Relaxed structures from a DFT study of rock-salt MgO with 4 Be for Mg in 16 formula units; one quasi-random cell, (001) film clamped to the lattice of VN

They can include metastable forms, forms that only their symmetry keeps from distorting, and reference structures, such as a clean host or a free molecule. Many lattices were held, and may come from another functional. Learned potentials proposed many of the starting structures, and made any amorphous part.

A crystal, started in the rock salt structure (4 Be, 12 Mg and 16 O atoms), loosely relaxed in PBEsol while clamped as a (001) film:
32
Lattice="4.0593 4.0688 4.1697 4.1768 4.1564 -4.3628 -3.9578 4.0549 -4.272" pbc="T T T"
Be 0.638 6.677 -6.942
O 2.201 10.108 -6.494
O 0.283 8.072 -6.374
O 4.186 6.032 -4.398
Mg -1.856 6.115 -4.359
Mg 4.2 8.168 -4.404
Mg 2.097 6.109 -4.285
Mg 0.196 8.094 -4.298
O 4.266 10.265 -4.272
O -2.079 4.091 -4.087
O 0.094 6.109 -4.136
O 2.214 8.187 -4.073
Be 2.607 8.603 -2.587
Be -1.811 4.346 -2.456
O 6.119 10.23 -2.331
Mg 2.186 3.984 -2.247
O 2.115 5.959 -2.163
Mg 4.106 6.04 -2.238
O 4.056 8.087 -2.242
Mg 6.119 8.204 -2.216
O 2.12 10.081 -2.244
O -0.192 4.051 -2.119
Mg 0.133 6.135 -2.12
Be 0.432 8.419 -0.493
Mg 2.109 6.081 -0.162
Mg 4.094 8.179 -0.177
O 4.1 6.099 -0.073
Mg 6.167 6.168 -0.136
O 6.089 8.143 -0.135
O 2.04 4.029 -0.029
Mg 3.995 6.102 1.993
O 3.998 4.083 2.26

A crystal, started in the rock salt structure (4 Be, 12 Mg and 16 O atoms), loosely relaxed in PBEsol while clamped as a (001) film:
32
Lattice="4.1529 4.1468 4.1823 4.0832 4.0784 -4.3755 -4.0514 3.9769 -4.2847" pbc="T T T"
Be 0.476 6.599 -7.024
O 2.062 9.945 -6.521
O 0.083 7.956 -6.439
Be 2.28 8.326 -6.148
O 2.116 8.095 -4.561
Mg 0.069 8.012 -4.353
Mg 4.103 8.113 -4.356
Mg -0.058 4.019 -4.292
Mg -1.986 6.016 -4.289
Mg 2.004 6.018 -4.339
O 4.191 10.274 -4.347
O -0.011 6.025 -4.188
O 6.066 10.25 -2.428
Mg 2.104 3.944 -2.265
O 2.061 5.926 -2.252
Mg 4.064 5.977 -2.287
O 4.002 8.042 -2.315
O 2.065 10.044 -2.316
Mg 0.075 6.096 -2.179
Mg 6.045 8.189 -2.249
O -0.179 4.008 -2.127
Be 2.549 8.569 -2.026
Be 0.415 8.361 -0.64
O 2.049 8.167 -0.507
Mg 2.11 6.096 -0.239
O 6.067 8.145 -0.183
O 0.006 1.817 -0.077
O 4.093 6.099 -0.104
Mg 6.171 6.174 -0.087
O 2.015 4.027 -0.045
Mg 4.036 6.143 1.961
O 3.989 4.129 2.138

A crystal, started in the rock salt structure (4 Be, 12 Mg and 16 O atoms), relaxed in PBEsol while clamped as a (001) film:
32
Lattice="4.0792 4.0663 4.1756 4.1568 4.1589 -4.3688 -3.9777 4.0574 -4.2779" pbc="T T T"
Be -0.022 7.843 -8.242
O 0.297 8.225 -6.685
Be 1.825 7.819 -6.276
O 2.151 8.21 -4.764
O 0.105 6.112 -4.538
Mg 2.22 10.206 -4.509
Mg 2.231 6.204 -4.389
Mg 0.176 8.198 -4.405
Mg 0.082 4.087 -4.283
O 2.358 4.167 -4.306
O 0.274 8.177 -2.388
O 0.21 4.139 -2.267
O 2.134 6.324 -2.28
Mg 4.217 6.285 -2.341
O 4.27 8.359 -2.291
O 2.32 10.225 -2.318
O -1.889 2.159 -2.175
Mg 2.187 4.151 -2.188
Mg 0.045 6.106 -2.247
Mg 0.155 2.107 -2.13
Be 3.765 9.779 -1.928
Be 1.726 7.863 -1.842
O 2.098 8.158 -0.347
O 0.092 6.227 -0.171
O 4.185 6.178 -0.187
Mg 0.05 4.166 -0.095
O 2.142 4.167 -0.117
Mg 1.991 2.03 0.014
O 0.047 2.173 -0.045
Mg 2.118 6.185 -0.028
O 2.065 2.185 2.032
Mg 2.153 4.182 2.057

A crystal, started in the rock salt structure (4 Be, 12 Mg and 16 O atoms), relaxed in r2SCAN+rVV10 while clamped as a (001) film:
32
Lattice="4.0958 4.0828 4.1205 4.188 4.1849 -4.3226 -3.9906 4.0799 -4.2264" pbc="T T T"
O 0.309 8.277 -6.608
O -1.749 6.214 -6.421
Be 1.824 7.838 -6.201
O 2.17 8.252 -4.712
O 0.115 6.145 -4.477
Mg 2.239 10.247 -4.473
Mg 0.187 8.244 -4.362
O 2.376 4.192 -4.256
Mg 2.265 6.241 -4.343
Mg 0.102 4.108 -4.239
Be 4.034 11.928 -4
O 0.284 8.22 -2.357
Mg 4.253 6.326 -2.325
O 2.148 6.354 -2.254
O 4.316 8.412 -2.277
O 0.231 4.168 -2.238
Mg 2.195 4.184 -2.158
Mg 0.043 6.136 -2.245
Mg 0.164 2.126 -2.116
O -1.883 2.174 -2.15
Be 3.764 9.801 -1.902
Be 1.714 7.879 -1.809
O 2.159 8.203 -0.361
O 4.218 6.21 -0.191
O 0.094 6.26 -0.175
O 0.054 2.205 -0.05
Mg 0.057 4.192 -0.104
O 2.164 4.201 -0.115
Mg 1.998 2.038 0.005
Mg 2.14 6.221 -0.042
O 2.075 2.211 2.005
Mg 2.167 4.206 2.02

A crystal, started in the rock salt structure (4 Be, 12 Mg and 16 O atoms), relaxed in LDA while clamped as a (001) film:
32
Lattice="4.0488 4.0386 4.1069 4.1179 4.1243 -4.2865 -3.9555 4.0309 -4.2027" pbc="T T T"
Be -0.025 7.793 -8.102
O 0.278 8.165 -6.551
Be 1.81 7.772 -6.171
O 2.127 8.151 -4.665
O 0.096 6.069 -4.446
Mg 2.192 10.132 -4.416
Mg 2.202 6.159 -4.31
Mg 0.164 8.139 -4.335
Mg 0.069 4.057 -4.213
O 2.334 4.134 -4.229
Mg 4.178 6.234 -2.291
O 0.259 8.118 -2.335
O 2.291 10.152 -2.265
O 0.199 4.108 -2.22
Mg 2.162 4.12 -2.151
Mg 0.036 6.065 -2.213
O 2.108 6.277 -2.228
O 4.225 8.296 -2.238
O -1.885 2.144 -2.133
Mg 0.146 2.088 -2.098
Be 3.74 9.721 -1.899
Be 1.706 7.811 -1.807
O 2.065 8.099 -0.318
O 4.146 6.133 -0.172
O 0.085 6.183 -0.155
Mg 0.043 4.136 -0.091
O 2.121 4.135 -0.108
Mg 1.975 2.017 0.007
O 0.043 2.156 -0.044
Mg 2.095 6.135 -0.03
O 2.048 2.167 2.003
Mg 2.137 4.15 2.025
